Relaxed structures: I41md NbAs(001) on P-4m2 Si3Ge(110) [diamond structure (100)]

5 cells of NbAs(001) on 2 of Si3Ge(110), with [2-10] along [1-1-1]; the film is strained by +0.7% and +0.2% in the plane and −0.3% along its normal. The learned potential PET-MAD placed the film on the substrate, for up to three pairs of terminations. DFT then relaxed up to 6 Å on each side of the interface, with the rest of the substrate held and the rest of the film rigid, and the same atoms of each slab alone.

The interface (20 As, 18 Ge, 8 H, 20 Nb and 54 Si atoms), relaxed in r2SCAN+rVV10:
120
Lattice="5.4703 5.496 0 -5.4703 5.496 0 0 0 50.4" pbc="T T F"
H -0.571 2.248 7.184
H -2.29 6.045 7.189
H 3.181 6.045 7.189
H -0.571 7.744 7.184
Si -1.432 6.9 8.057
Si 4.038 6.9 8.057
H -4.695 4.767 8.436
H 0.775 4.768 8.436
H -3.507 3.562 8.57
H 1.963 3.562 8.57
Ge -0.071 0.074 9.418
Ge -0.071 5.57 9.418
Si -2.695 2.713 9.476
Si -2.695 8.209 9.476
Si 1.348 1.402 10.79
Si -1.345 4.102 10.791
Si 1.348 6.898 10.79
Si -1.345 9.598 10.791
Si 0.007 2.755 12.17
Ge -2.741 5.493 12.154
Ge 2.729 5.493 12.154
Si 0.007 8.251 12.17
Si -1.372 1.408 13.525
Si 1.374 4.09 13.535
Si -1.372 6.904 13.525
Si 1.374 9.586 13.535
Ge 0 0 14.899
Si -2.735 2.748 14.899
Si 2.735 2.748 14.899
Ge 0 5.496 14.899
Si 1.368 1.401 16.266
Si -1.368 4.095 16.266
Si 1.368 6.897 16.266
Si -1.368 9.591 16.266
Si 0 2.748 17.634
Ge -2.735 5.496 17.634
Ge 2.735 5.496 17.634
Si 0 8.244 17.634
Si -1.368 1.401 19.001
Si 1.368 4.095 19.001
Si -1.368 6.897 19.001
Si 1.368 9.591 19.001
Ge 0 0 20.369
Si -2.735 2.748 20.369
Si 2.735 2.748 20.369
Ge 0 5.496 20.369
Si 1.368 1.401 21.736
Si -1.368 4.095 21.736
Si 1.368 6.897 21.736
Si -1.368 9.591 21.736
Si 0 2.748 23.104
Ge -2.735 5.496 23.104
Ge 2.735 5.496 23.104
Si 0 8.244 23.104
Si -1.368 1.401 24.472
Si 1.368 4.095 24.472
Si -1.368 6.897 24.472
Si 1.368 9.591 24.472
Ge 0 0 25.839
Si -2.735 2.748 25.839
Si 2.735 2.748 25.839
Ge 0 5.496 25.839
Si 1.327 1.431 27.242
Si -1.37 4.083 27.176
Si 1.422 6.853 27.249
Si -1.353 9.589 27.183
Ge -2.75 5.451 28.514
Si 0.027 8.269 28.522
Si -0.087 2.78 28.644
Ge 2.831 5.437 28.667
Si -1.36 6.888 29.803
Si 1.375 4.053 29.995
Si 1.362 9.595 29.965
Si -1.375 1.415 30.121
Ge 0.272 5.816 31.273
Si -2.967 7.855 31.28
Ge -5.114 5.742 31.432
Si 2.417 8.058 31.437
Si -1.775 4.674 31.936
Si -1.074 9.063 32.007
Nb 1.43 4.121 33.41
Nb -3.079 6.344 33.505
Nb 0.392 7.435 33.499
Nb -1.932 3.042 33.795
Nb 4.697 5.227 33.812
As 0.299 2.029 34.52
As -0.771 5.291 34.512
As 2.482 6.244 34.527
As -1.895 8.458 34.547
As -4.083 4.139 34.602
Nb -1.339 1.387 36.507
Nb 1.94 2.476 36.507
Nb -2.404 4.684 36.493
Nb 0.844 5.788 36.501
Nb -0.27 9.079 36.507
As -0.239 3.589 37.471
As 3.029 4.679 37.471
As -4.618 5.78 37.466
As -1.341 6.878 37.477
As 1.941 7.98 37.465
Nb 0.302 1.935 39.423
Nb -4.075 4.133 39.423
Nb -0.792 5.232 39.423
Nb 2.49 6.331 39.423
Nb -1.887 8.53 39.423
As -1.886 3.032 40.392
As 1.396 4.132 40.392
As 4.678 5.231 40.392
As -2.98 6.33 40.392
As 0.302 7.429 40.392
Nb -0.246 3.58 42.391
Nb 3.036 4.679 42.391
Nb -4.622 5.778 42.391
Nb -1.34 6.877 42.391
Nb 1.942 7.976 42.391
As -1.338 1.381 43.308
As 1.944 2.48 43.308
As -2.432 4.678 43.308
As 0.85 5.777 43.308
As -0.244 9.075 43.308

The strained slab of I41md NbAs(001) alone (20 As and 20 Nb atoms), relaxed in r2SCAN+rVV10:
40
Lattice="5.4703 5.496 0 -5.4703 5.496 0 0 0 22.4" pbc="T T F"
Nb -1.861 3.022 6.453
Nb 1.421 4.122 6.46
Nb 4.701 5.216 6.465
Nb -2.958 6.313 6.457
Nb 0.324 7.415 6.452
As 0.326 1.921 6.988
As -4.05 4.115 6.996
As -0.769 5.218 6.997
As 2.513 6.321 6.992
As -1.863 8.512 6.99
Nb -1.314 1.366 9.043
Nb 1.967 2.465 9.043
Nb -2.409 4.664 9.047
Nb 0.874 5.763 9.046
Nb -0.221 9.06 9.045
As -0.22 3.564 10.025
As 3.062 4.664 10.025
As -4.597 5.763 10.025
As -1.315 6.862 10.025
As 1.968 7.961 10.025
Nb 0.327 1.916 11.989
Nb -4.05 4.114 11.989
Nb -0.767 5.213 11.989
Nb 2.515 6.313 11.989
Nb -1.861 8.511 11.989
As -1.861 3.014 12.958
As 1.421 4.113 12.958
As 4.703 5.212 12.958
As -2.955 6.311 12.958
As 0.327 7.41 12.958
Nb -0.221 3.561 14.957
Nb 3.061 4.66 14.957
Nb -4.597 5.759 14.957
Nb -1.315 6.859 14.957
Nb 1.967 7.958 14.957
As -1.313 1.362 15.874
As 1.969 2.461 15.874
As -2.407 4.659 15.874
As 0.875 5.759 15.874
As -0.219 9.056 15.874
